Relaxed structures: P63/mmc AuSn(10-10) on P-3m1 SrZn2P2(0001)

4 cells of AuSn(10-10) on 7 of SrZn2P2(0001), with [1-213] along [1-100]; the film is strained by +4.0% and −0.3% in the plane and −2.3% along its normal. The learned potential PET-MAD placed the film on the substrate, for up to three pairs of terminations. DFT then relaxed up to 6 Å on each side of the interface, with the rest of the substrate held and the rest of the film rigid, and the same atoms of each slab alone.

The interface (32 Au, 56 P, 32 Sn, 28 Sr and 56 Zn atoms), relaxed in r2SCAN+rVV10:
204
Lattice="0 7.0461 0 -14.2382 -3.523 0 0 0 56" pbc="T T F"
Zn -12.206 -2.347 7.443
Zn -10.172 1.176 7.443
Zn -6.104 1.176 7.443
Zn -2.036 1.176 7.443
Zn -8.138 4.699 7.443
Zn -4.07 4.699 7.443
Zn -0.002 4.699 7.443
P -10.173 -1.174 7.79
P -6.105 -1.174 7.79
P -12.207 2.349 7.79
P -8.139 2.349 7.79
P -4.071 2.349 7.79
P -0.003 2.349 7.79
P -2.037 5.872 7.79
Sr -12.206 0.001 9.856
Sr -8.138 0.001 9.856
Sr -4.07 0.001 9.856
Sr -0.002 0.001 9.856
Sr -10.172 3.524 9.856
Sr -6.104 3.524 9.856
Sr -2.036 3.524 9.856
P -12.205 -2.349 11.791
P -10.171 1.174 11.791
P -6.103 1.174 11.791
P -2.035 1.174 11.791
P -8.137 4.697 11.791
P -4.069 4.697 11.791
P -0.001 4.697 11.791
Zn -10.17 -1.174 12.455
Zn -6.102 -1.174 12.455
Zn -12.204 2.349 12.455
Zn -8.136 2.349 12.455
Zn -4.068 2.349 12.455
Zn 0 2.349 12.455
Zn -2.034 5.872 12.455
Zn -12.204 -2.349 14.298
Zn -10.17 1.174 14.298
Zn -6.102 1.174 14.298
Zn -2.034 1.174 14.298
Zn -8.136 4.697 14.298
Zn -4.068 4.697 14.298
Zn 0 4.697 14.298
P -10.17 -1.174 14.965
P -6.102 -1.174 14.965
P -12.204 2.349 14.965
P -8.136 2.349 14.965
P -4.068 2.349 14.965
P 0 2.349 14.965
P -2.034 5.872 14.965
Sr -12.204 0 16.916
Sr -8.136 0 16.916
Sr -4.068 0 16.916
Sr 0 0 16.916
Sr -10.17 3.523 16.916
Sr -6.102 3.523 16.916
Sr -2.034 3.523 16.916
P -12.204 -2.349 18.867
P -10.17 1.174 18.867
P -6.102 1.174 18.867
P -2.034 1.174 18.867
P -8.136 4.697 18.867
P -4.068 4.697 18.867
P 0 4.697 18.867
Zn -10.17 -1.174 19.534
Zn -6.102 -1.174 19.534
Zn -12.204 2.349 19.534
Zn -8.136 2.349 19.534
Zn -4.068 2.349 19.534
Zn 0 2.349 19.534
Zn -2.034 5.872 19.534
Zn -12.204 -2.349 21.377
Zn -10.17 1.174 21.377
Zn -6.102 1.174 21.377
Zn -2.034 1.174 21.377
Zn -8.136 4.697 21.377
Zn -4.068 4.697 21.377
Zn 0 4.697 21.377
P -10.17 -1.174 22.044
P -6.102 -1.174 22.044
P -12.204 2.349 22.044
P -8.136 2.349 22.044
P -4.068 2.349 22.044
P 0 2.349 22.044
P -2.034 5.872 22.044
Sr -12.204 0 23.995
Sr -8.136 0 23.995
Sr -4.068 0 23.995
Sr 0 0 23.995
Sr -10.17 3.523 23.995
Sr -6.102 3.523 23.995
Sr -2.034 3.523 23.995
P -12.204 -2.349 25.946
P -10.17 1.174 25.946
P -6.102 1.174 25.946
P -2.034 1.174 25.946
P -8.136 4.697 25.946
P -4.068 4.697 25.946
P 0 4.697 25.946
Zn -10.17 -1.174 26.613
Zn -6.102 -1.174 26.613
Zn -12.204 2.349 26.613
Zn -8.136 2.349 26.613
Zn -4.068 2.349 26.613
Zn 0 2.349 26.613
Zn -2.034 5.872 26.613
Zn -12.204 -2.349 28.456
Zn -10.17 1.174 28.456
Zn -6.102 1.174 28.456
Zn -2.034 1.174 28.456
Zn -8.136 4.697 28.456
Zn -4.068 4.697 28.456
Zn 0 4.697 28.456
P -10.18 -1.181 29.126
P -6.102 -1.176 29.096
P -12.207 2.343 29.147
P -8.143 2.345 29.097
P -4.059 2.353 29.109
P -2.019 5.864 29.123
P -14.229 -1.18 29.158
Sr -8.142 -0.001 31.019
Sr -4.053 -0.004 31
Sr -6.129 3.516 31.006
Sr -12.174 0.004 31.132
Sr -10.145 3.497 31.08
Sr -2.028 3.528 31.107
Sr -0.008 7.014 31.144
P -6.097 1.154 32.912
P -2.039 1.173 33.047
P -8.125 4.683 32.994
P -4.146 4.672 32.969
P -12.165 -2.374 33.102
P -10.042 1.204 33.13
P -14.196 1.111 33.232
Zn -6.123 -1.19 33.449
Zn -4.09 2.275 33.439
Zn -10.035 -1.102 33.591
Zn -12.065 2.209 33.795
Zn -8.008 2.439 33.79
Zn -2.502 6.061 33.848
Zn -0.054 2.235 33.918
Sn -7.417 0.159 35.595
Sn -11.456 -2.366 35.673
Sn -0.447 5.536 35.655
Sn -4.217 2.951 35.94
Au -14.08 -2.407 36.449
Au -10.279 0.058 36.406
Au -7.011 2.711 36.446
Au -3.15 5.533 36.465
Au -12.089 2.215 36.619
Au -8.661 4.897 36.803
Au -1.518 3.268 36.858
Au -5.004 0.478 37.026
Sn -13.029 -0.118 37.742
Sn -9.511 2.409 37.738
Sn -5.891 5.006 37.708
Sn -2.338 0.802 37.802
Sn -9.528 -0.959 39.144
Sn -13.058 3.397 39.08
Sn -6.041 1.757 39.19
Sn -2.473 4.389 39.203
Au -12.196 -1.174 40.23
Au -6.871 -0.746 40.279
Au -1.457 -0.268 40.257
Au -13.98 1.003 40.297
Au -8.667 1.464 40.272
Au -3.3 1.891 40.292
Au -10.448 3.644 40.263
Au -5.095 4.129 40.291
Sn -4.217 -0.497 41.424
Sn -11.336 1.264 41.424
Sn -0.658 2.145 41.424
Sn -7.777 3.906 41.424
Sn -11.337 -2.26 42.739
Sn -7.778 0.382 42.739
Sn -4.218 3.024 42.739
Sn -0.659 5.667 42.739
Au -14.005 -2.48 43.915
Au -8.665 -2.041 43.915
Au -10.445 0.162 43.915
Au -5.105 0.601 43.915
Au -12.224 2.363 43.915
Au -6.886 2.804 43.915
Au -1.545 3.244 43.915
Au -3.326 5.446 43.915
Sn -13.115 -0.057 44.995
Sn -2.436 0.824 44.995
Sn -9.555 2.585 44.995
Sn -5.996 5.228 44.995
Sn -9.549 -0.933 46.456
Sn -5.99 1.709 46.456
Sn -13.109 3.471 46.456
Sn -2.43 4.351 46.456
Au -12.194 -1.148 47.474
Au -6.898 -0.721 47.479
Au -1.516 -0.267 47.474
Au -14.017 1.041 47.479
Au -8.635 1.494 47.474
Au -3.338 1.922 47.479
Au -10.457 3.683 47.479
Au -5.075 4.136 47.474
Sn -4.209 -0.493 48.559
Sn -11.328 1.269 48.559
Sn -0.65 2.15 48.559
Sn -7.769 3.911 48.559

The strained slab of P63/mmc AuSn(10-10) alone (32 Au and 32 Sn atoms), relaxed in r2SCAN+rVV10:
64
Lattice="0 7.0461 0 -14.2382 -3.523 0 0 0 26.88" pbc="T T F"
Sn -11.311 -2.302 6.951
Sn -7.751 0.34 6.95
Sn -4.192 2.982 6.95
Sn -0.631 5.626 6.951
Au -13.981 -2.525 8.074
Au -8.642 -2.079 8.073
Au -10.421 0.117 8.073
Au -5.083 0.564 8.073
Au -12.202 2.325 8.074
Au -6.862 2.759 8.073
Au -1.523 3.206 8.073
Au -3.303 5.402 8.073
Sn -13.092 -0.099 9.051
Sn -2.414 0.781 9.051
Sn -9.533 2.542 9.051
Sn -5.973 5.184 9.05
Sn -9.538 -0.984 10.527
Sn -5.979 1.659 10.527
Sn -13.098 3.42 10.528
Sn -2.419 4.301 10.527
Au -12.208 -1.185 11.622
Au -6.87 -0.783 11.621
Au -1.529 -0.304 11.621
Au -13.989 0.979 11.621
Au -8.648 1.457 11.622
Au -3.311 1.859 11.621
Au -10.429 3.62 11.621
Au -5.089 4.099 11.621
Sn -4.2 -0.544 12.774
Sn -11.319 1.218 12.774
Sn -0.641 2.099 12.774
Sn -7.76 3.86 12.774
Sn -11.32 -2.306 14.089
Sn -7.761 0.336 14.089
Sn -4.201 2.978 14.089
Sn -0.642 5.621 14.089
Au -13.988 -2.527 15.264
Au -8.648 -2.087 15.264
Au -10.428 0.116 15.264
Au -5.088 0.555 15.264
Au -12.207 2.317 15.264
Au -6.869 2.758 15.264
Au -1.528 3.197 15.264
Au -3.309 5.4 15.264
Sn -13.098 -0.103 16.345
Sn -2.419 0.778 16.345
Sn -9.538 2.539 16.345
Sn -5.979 5.182 16.345
Sn -9.532 -0.979 17.805
Sn -5.973 1.663 17.805
Sn -13.092 3.425 17.805
Sn -2.413 4.305 17.805
Au -12.178 -1.194 18.823
Au -6.881 -0.767 18.829
Au -1.499 -0.314 18.823
Au -14 0.995 18.829
Au -8.618 1.448 18.823
Au -3.321 1.875 18.829
Au -10.44 3.637 18.829
Au -5.059 4.09 18.823
Sn -4.192 -0.539 19.909
Sn -11.311 1.223 19.909
Sn -0.633 2.103 19.909
Sn -7.752 3.865 19.909
